Relaxed point defects in Mg3Au6Zn (P21/m)

Each is one defect in a periodic cell, named by the atoms that it adds and removes. Nearby atoms may have rearranged, and its site needn't be the most stable one. Unless it was free, the lattice is the bulk crystal's, which may come from another functional.

One Mg vacancy (Au48Mg23Zn8), relaxed in r2SCAN:
79
Lattice="-4.3661 0 -9.4439 3.4448 -9.3204 -9.3652 -3.4448 -9.3204 9.3652" pbc="T T T"
Mg -1.94 -8.156 -15.208
Au -0.745 -10.441 -13.997
Zn 0.626 -8.156 -13.142
Au -2.149 -12.859 -12.407
Au -2.007 -8.156 -12.434
Au -1.132 -10.433 -11.006
Au -1.132 -5.878 -11.006
Au -3.95 -15.125 -10.18
Au -3.844 -10.493 -10.189
Au -3.844 -5.819 -10.189
Au -3.95 -1.186 -10.18
Mg -2.064 -8.156 -9.558
Mg -2.23 -12.843 -9.484
Mg -2.23 -3.468 -9.484
Mg 1.206 -10.357 -9.355
Au -1.379 -15.18 -8.113
Au -1.346 -10.48 -8.136
Au -1.346 -5.831 -8.136
Au 0.222 -12.832 -7.805
Au 0.239 -8.156 -7.787
Mg -4.025 -15.132 -7.397
Mg -3.995 -10.498 -7.378
Mg -3.995 -5.813 -7.378
Mg -4.025 -1.179 -7.397
Au -2.652 -17.476 -6.649
Au -2.557 -12.804 -6.622
Au -2.563 -8.156 -6.629
Au -2.557 -3.507 -6.622
Au 1.094 -10.511 -6.351
Au 1.094 -5.8 -6.351
Mg -5.356 -12.824 -5.795
Mg -5.352 -8.156 -5.835
Mg -5.356 -3.488 -5.795
Zn -1.574 -15.144 -5.492
Zn -1.556 -10.488 -5.474
Zn -1.556 -5.823 -5.474
Zn -1.574 -1.167 -5.492
Au -0.252 -12.855 -4.761
Au -0.24 -8.156 -4.76
Au -0.252 -3.456 -4.761
Au -4.19 -15.19 -4.632
Au -4.207 -10.499 -4.596
Au -4.207 -5.812 -4.596
Zn -2.827 -8.156 -3.955
Zn -2.91 -12.804 -3.945
Zn -2.91 -3.507 -3.945
Mg 0.882 -15.268 -3.55
Mg 0.951 -10.486 -3.599
Mg 0.951 -5.825 -3.599
Au -5.365 -8.156 -3.097
Au -5.594 -12.773 -3.042
Au -1.9 -15.087 -2.814
Au -1.826 -10.478 -2.799
Au -1.826 -5.833 -2.799
Au -1.9 -1.224 -2.814
Au -0.453 -17.476 -2.13
Mg -0.421 -12.793 -1.994
Mg -0.363 -8.156 -1.999
Mg -0.421 -3.518 -1.994
Au -4.654 -10.483 -1.595
Au -4.654 -5.828 -1.595
Au -3.061 -12.819 -1.309
Au -2.996 -8.156 -1.282
Au -3.061 -3.492 -1.309
Mg -5.707 -8.156 -0.196
Mg -2.239 -15.274 0.01
Mg -2.168 -10.491 0.076
Mg -2.168 -5.82 0.076
Au -0.52 -17.476 0.788
Au -0.519 -12.815 0.805
Au -0.409 -8.156 0.787
Au -0.519 -3.496 0.805
Au -4.824 -10.452 1.252
Au -3.223 -12.8 1.56
Au -3.156 -8.156 1.55
Au -2.33 -10.499 3.032
Au -2.33 -5.812 3.032
Au -3.736 -8.156 4.391
Mg -2.563 -10.364 5.815
